Relaxed structures from a DFT study of an adlayer of N(CH3)3 on W(110)

They can include metastable forms and reference structures, such as a clean host or a free molecule. Learned potentials proposed many of the starting structures, and made any amorphous part.

A slab (C12H36N4W64), relaxed in rev-vdW-DF2 with the first 32 atoms held:
116
Lattice="10.9878 0 0 -3.6626 10.3594 0 0 0 25" pbc="T T F"
W 0 0 6
W 2.747 0 6
W 5.494 0 6
W 8.241 0 6
W -0.916 2.59 6
W 1.831 2.59 6
W 4.578 2.59 6
W 7.325 2.59 6
W -1.831 5.18 6
W 0.916 5.18 6
W 3.663 5.18 6
W 6.41 5.18 6
W -2.747 7.769 6
W 0 7.769 6
W 2.747 7.769 6
W 5.494 7.769 6
W 0.916 1.295 8.243
W 3.663 1.295 8.243
W 6.41 1.295 8.243
W 9.156 1.295 8.243
W 0 3.885 8.243
W 2.747 3.885 8.243
W 5.494 3.885 8.243
W 8.241 3.885 8.243
W -0.916 6.475 8.243
W 1.831 6.475 8.243
W 4.578 6.475 8.243
W 7.325 6.475 8.243
W -1.831 9.064 8.243
W 0.916 9.064 8.243
W 3.663 9.064 8.243
W 6.41 9.064 8.243
W 2.734 0.013 10.486
W 5.492 0 10.483
W 8.228 0.013 10.486
W 10.986 0 10.483
W -0.899 2.581 10.495
W 1.83 2.59 10.489
W 4.594 2.581 10.495
W 7.324 2.59 10.489
W -1.83 5.179 10.489
W 0.9 5.188 10.495
W 3.664 5.179 10.489
W 6.394 5.188 10.495
W -2.733 7.757 10.486
W 0.002 7.769 10.483
W 2.761 7.757 10.486
W 5.496 7.769 10.483
W 3.673 1.295 12.625
W 9.167 1.295 12.625
W 0.001 3.884 12.639
W 2.748 3.885 12.64
W 5.495 3.884 12.639
W 8.242 3.885 12.64
W 1.823 6.474 12.624
W 7.317 6.474 12.624
W -1.831 9.063 12.604
W 0.916 9.064 12.632
W 3.663 9.063 12.604
W 6.41 9.064 12.632
W 0.917 1.289 12.79
W 6.411 1.289 12.79
W -0.915 6.48 12.791
W 4.579 6.48 12.791
H 2.997 0.357 15.289
H 8.491 0.357 15.29
N 1.067 1.182 15.323
N 6.561 1.183 15.323
N -1.036 6.572 15.322
N 4.457 6.572 15.322
H 2.527 7.396 15.323
H 8.021 7.396 15.324
H 2.931 2.13 15.43
H 8.424 2.13 15.43
H 2.597 5.623 15.448
H 8.091 5.622 15.448
H -2.764 9.448 15.43
H 2.73 9.448 15.429
H -0.932 4.503 15.537
H 4.561 4.503 15.536
H 0.644 5.326 15.529
H 6.137 5.326 15.53
H 0.662 7.798 15.525
H 6.155 7.798 15.524
H -0.875 8.665 15.453
H 4.619 8.666 15.454
H -0.609 2.428 15.564
H 4.885 2.429 15.563
H 0.969 3.25 15.558
H 6.463 3.25 15.558
H 1.2 10.32 15.553
H 6.693 10.32 15.553
C 2.468 1.192 15.768
C 7.961 1.192 15.768
C 3.063 6.559 15.786
C 8.557 6.558 15.786
C 0.427 2.365 15.912
C 5.92 2.365 15.912
C -0.387 5.386 15.892
C 5.106 5.386 15.892
C -0.381 7.776 15.859
C 5.113 7.776 15.859
C -3.244 10.334 15.861
C 2.25 10.334 15.861
H 2.534 1.112 16.874
H 8.027 1.113 16.874
H 3.014 6.63 16.894
H 8.508 6.628 16.894
H 0.46 2.318 17.022
H 5.953 2.319 17.021
H -0.406 5.422 17.003
H 5.087 5.422 17.003
H -0.431 7.782 16.969
H 5.064 7.782 16.969
H -3.167 10.311 16.969
H 2.328 10.312 16.968

A slab (C12H36N4W64), relaxed in rev-vdW-DF2 with the first 32 atoms held:
116
Lattice="10.9878 0 0 -3.6626 10.3594 0 0 0 25" pbc="T T F"
W 0 0 6
W 2.747 0 6
W 5.494 0 6
W 8.241 0 6
W -0.916 2.59 6
W 1.831 2.59 6
W 4.578 2.59 6
W 7.325 2.59 6
W -1.831 5.18 6
W 0.916 5.18 6
W 3.663 5.18 6
W 6.41 5.18 6
W -2.747 7.769 6
W 0 7.769 6
W 2.747 7.769 6
W 5.494 7.769 6
W 0.916 1.295 8.243
W 3.663 1.295 8.243
W 6.41 1.295 8.243
W 9.156 1.295 8.243
W 0 3.885 8.243
W 2.747 3.885 8.243
W 5.494 3.885 8.243
W 8.241 3.885 8.243
W -0.916 6.475 8.243
W 1.831 6.475 8.243
W 4.578 6.475 8.243
W 7.325 6.475 8.243
W -1.831 9.064 8.243
W 0.916 9.064 8.243
W 3.663 9.064 8.243
W 6.41 9.064 8.243
W 2.746 0 10.485
W 5.478 0.011 10.491
W 8.24 0 10.485
W 10.972 0.011 10.491
W -0.916 2.59 10.487
W 1.845 2.579 10.49
W 4.578 2.591 10.487
W 7.339 2.579 10.49
W 0.915 5.179 10.485
W 3.647 5.19 10.491
W 6.409 5.179 10.485
W 9.141 5.19 10.491
W -2.747 7.77 10.487
W 0.014 7.759 10.49
W 2.747 7.77 10.487
W 5.508 7.759 10.49
W 0.914 1.296 12.622
W 6.407 1.296 12.622
W 0.001 3.887 12.638
W 2.747 3.887 12.623
W 5.494 3.887 12.638
W 8.241 3.886 12.623
W -0.916 6.476 12.623
W 4.578 6.476 12.622
W -1.83 9.067 12.637
W 0.915 9.067 12.623
W 3.664 9.067 12.637
W 6.409 9.066 12.623
W 3.659 1.291 12.791
W 9.153 1.291 12.791
W 1.829 6.472 12.791
W 7.323 6.471 12.791
N 3.636 1.319 15.327
N 9.129 1.314 15.327
N 1.826 6.505 15.327
N 7.32 6.5 15.327
H 2.043 2.668 15.425
H 7.538 2.664 15.427
H 3.66 3.413 15.433
H 9.155 3.408 15.437
H 0.236 7.858 15.436
H 5.733 7.854 15.439
H 1.855 8.6 15.428
H 7.352 8.594 15.432
H -0.058 0.268 15.514
H 1.823 0.268 15.461
H 5.436 0.275 15.516
H 7.316 0.264 15.459
H 0.102 2.04 15.479
H 5.596 2.047 15.477
H 1.454 4.449 15.537
H 6.946 4.443 15.532
H -1.869 5.448 15.502
H 0.013 5.457 15.476
H 3.625 5.455 15.505
H 5.506 5.453 15.475
H -1.703 7.22 15.46
H 3.789 7.227 15.459
H -0.397 9.62 15.529
H 5.096 9.615 15.525
C 3.06 2.576 15.82
C 8.555 2.57 15.823
C 1.257 7.764 15.822
C 6.753 7.758 15.825
C 2.836 0.207 15.867
C 8.329 0.201 15.865
C 4.996 1.212 15.868
C 10.489 1.205 15.868
C 1.028 5.395 15.876
C 6.522 5.39 15.874
C 3.19 6.396 15.857
C 8.684 6.388 15.856
H 3.048 2.596 16.931
H 8.541 2.588 16.933
H 1.254 7.787 16.933
H 6.75 7.779 16.936
H 2.814 0.245 16.977
H 8.307 0.238 16.975
H 4.983 1.238 16.978
H 10.477 1.228 16.978
H 1.014 5.437 16.985
H 6.508 5.429 16.984
H 3.186 6.426 16.968
H 8.681 6.415 16.967

A slab (C12H36N4W64), relaxed in rev-vdW-DF2 with the first 32 atoms held:
116
Lattice="10.9878 0 0 -3.6626 10.3594 0 0 0 25" pbc="T T F"
W 0 0 6
W 2.747 0 6
W 5.494 0 6
W 8.241 0 6
W -0.916 2.59 6
W 1.831 2.59 6
W 4.578 2.59 6
W 7.325 2.59 6
W -1.831 5.18 6
W 0.916 5.18 6
W 3.663 5.18 6
W 6.41 5.18 6
W -2.747 7.769 6
W 0 7.769 6
W 2.747 7.769 6
W 5.494 7.769 6
W 0.916 1.295 8.243
W 3.663 1.295 8.243
W 6.41 1.295 8.243
W 9.156 1.295 8.243
W 0 3.885 8.243
W 2.747 3.885 8.243
W 5.494 3.885 8.243
W 8.241 3.885 8.243
W -0.916 6.475 8.243
W 1.831 6.475 8.243
W 4.578 6.475 8.243
W 7.325 6.475 8.243
W -1.831 9.064 8.243
W 0.916 9.064 8.243
W 3.663 9.064 8.243
W 6.41 9.064 8.243
W 2.731 0.009 10.486
W 5.494 -0.001 10.482
W 8.227 0.014 10.489
W 10.986 -0.001 10.489
W -0.901 2.579 10.494
W 1.83 2.591 10.484
W 4.595 2.582 10.489
W 7.325 2.59 10.488
W -1.831 5.181 10.488
W 0.902 5.189 10.492
W 3.663 5.178 10.488
W 6.394 5.19 10.494
W -2.732 7.758 10.492
W 0.001 7.771 10.485
W 2.761 7.757 10.487
W 5.495 7.768 10.486
W 3.664 1.296 12.607
W 9.157 1.295 12.632
W 0.001 3.874 12.627
W 2.75 3.887 12.64
W 5.493 3.894 12.63
W 8.237 3.88 12.637
W 1.832 6.475 12.619
W 7.323 6.473 12.63
W -1.829 9.053 12.623
W 0.915 9.063 12.636
W 3.659 9.075 12.611
W 6.409 9.065 12.636
W 0.925 1.3 12.791
W 6.401 1.284 12.793
W -0.921 6.465 12.79
W 4.588 6.496 12.795
N 1.078 1.23 15.319
N 6.314 1.265 15.317
H -0.802 4.21 15.306
N -0.937 6.299 15.331
N 4.537 6.716 15.339
H -1.059 10.165 15.312
H 4.488 0.232 15.448
H 4.773 2.688 15.358
H 0.757 5.063 15.416
H 8.165 5.388 15.436
H 2.683 7.681 15.361
H 6.298 7.873 15.437
H 4.792 8.797 15.373
H -2.704 9.493 15.414
H 8.141 0.256 15.483
H 8.242 2.03 15.521
H 2.964 2.136 15.462
H 1.605 3.266 15.492
H 6.421 3.338 15.474
H 2.61 5.911 15.512
H 8.145 7.169 15.504
H 0.772 7.504 15.52
H 2.269 9.567 15.5
H 10.124 0.523 15.561
H -0.717 2.294 15.562
H 6.144 5.385 15.555
H 4.52 4.663 15.676
H -0.762 8.354 15.703
C 5.506 0.156 15.849
C 5.759 2.53 15.808
C -0.28 5.062 15.77
C 8.675 6.271 15.848
C 3.157 6.81 15.828
C 5.264 7.907 15.805
C -2.045 10.301 15.77
C 7.668 1.162 15.87
C -0.256 1.365 15.911
C 1.951 2.29 15.85
C -0.232 7.434 15.946
C 5.134 5.527 15.953
H 5.689 2.529 16.917
H -0.311 4.968 16.877
H 3.132 6.9 16.936
H 5.249 7.963 16.915
H -1.97 10.268 16.878
H 5.488 0.187 16.959
H 7.642 1.142 16.98
H -0.197 1.357 17.02
H 1.961 2.264 16.96
H 8.673 6.228 16.959
H -0.179 7.31 17.048
H 5.164 5.628 17.059

A slab (C12H36N4W64), relaxed in rev-vdW-DF2 with the first 32 atoms held:
116
Lattice="10.9878 0 0 -3.6626 10.3594 0 0 0 25" pbc="T T F"
W 0 0 6
W 2.747 0 6
W 5.494 0 6
W 8.241 0 6
W -0.916 2.59 6
W 1.831 2.59 6
W 4.578 2.59 6
W 7.325 2.59 6
W -1.831 5.18 6
W 0.916 5.18 6
W 3.663 5.18 6
W 6.41 5.18 6
W -2.747 7.769 6
W 0 7.769 6
W 2.747 7.769 6
W 5.494 7.769 6
W 0.916 1.295 8.243
W 3.663 1.295 8.243
W 6.41 1.295 8.243
W 9.156 1.295 8.243
W 0 3.885 8.243
W 2.747 3.885 8.243
W 5.494 3.885 8.243
W 8.241 3.885 8.243
W -0.916 6.475 8.243
W 1.831 6.475 8.243
W 4.578 6.475 8.243
W 7.325 6.475 8.243
W -1.831 9.064 8.243
W 0.916 9.064 8.243
W 3.663 9.064 8.243
W 6.41 9.064 8.243
W 2.747 -0.001 10.482
W 5.481 0.013 10.489
W 8.239 -0.001 10.489
W 10.972 0.009 10.486
W 1.848 2.582 10.489
W 4.578 2.59 10.488
W 7.34 2.579 10.494
W 10.071 2.59 10.485
W 0.916 5.178 10.489
W 3.647 5.19 10.494
W 6.41 5.181 10.488
W 9.142 5.189 10.491
W -2.746 7.771 10.485
W 0.014 7.757 10.486
W 2.748 7.768 10.485
W 5.508 7.759 10.492
W 0.922 1.295 12.608
W 6.414 1.294 12.631
W 0.003 3.885 12.638
W 2.747 3.89 12.631
W 5.49 3.879 12.637
W 8.241 3.877 12.628
W -0.92 6.473 12.62
W 4.572 6.473 12.629
W -1.832 9.062 12.635
W 0.914 9.07 12.609
W 3.663 9.065 12.64
W 6.41 9.056 12.622
W 3.654 1.282 12.793
W 9.17 1.303 12.792
W 1.837 6.49 12.794
W 7.318 6.465 12.79
N 3.623 1.22 15.316
N 9.359 1.27 15.323
H 7.305 4.238 15.348
N 7.26 6.333 15.328
N 1.759 6.654 15.332
H 7.247 10.233 15.33
H 5.475 0.244 15.396
H 0.239 2.221 15.41
H 2.061 2.613 15.432
H 8.899 5.029 15.438
H 5.338 5.504 15.411
H -0.103 7.599 15.357
H 1.969 8.737 15.445
H 5.612 9.535 15.445
H 1.814 0.162 15.467
H 5.539 2.016 15.498
H -1.146 3.318 15.47
H 3.701 3.292 15.507
H 3.377 5.334 15.538
H -0.163 5.825 15.467
H 5.392 7.285 15.474
H -1.97 7.46 15.541
H 3.496 7.846 15.457
H -0.392 9.514 15.468
H 7.436 0.533 15.617
H 7.55 2.308 15.558
H 1.762 4.593 15.609
H 7.523 8.387 15.65
C 2.842 0.091 15.844
C 4.992 1.125 15.831
C -0.767 2.353 15.826
C 3.064 2.467 15.847
C 7.863 5.076 15.793
C 5.878 6.366 15.829
C 0.373 6.722 15.81
C 2.466 7.843 15.836
C 6.259 10.358 15.789
C 8.031 1.398 15.93
C 2.36 5.455 15.923
C 8 7.45 15.937
H 4.996 1.065 16.941
H -0.728 2.335 16.936
H 7.83 5.008 16.901
H 5.859 6.326 16.939
H 0.337 6.787 16.918
H 2.46 7.857 16.946
H 6.339 10.341 16.897
H 2.847 0.101 16.955
H 8.106 1.425 17.038
H 3.028 2.445 16.957
H 2.37 5.525 17.032
H 8.015 7.352 17.043
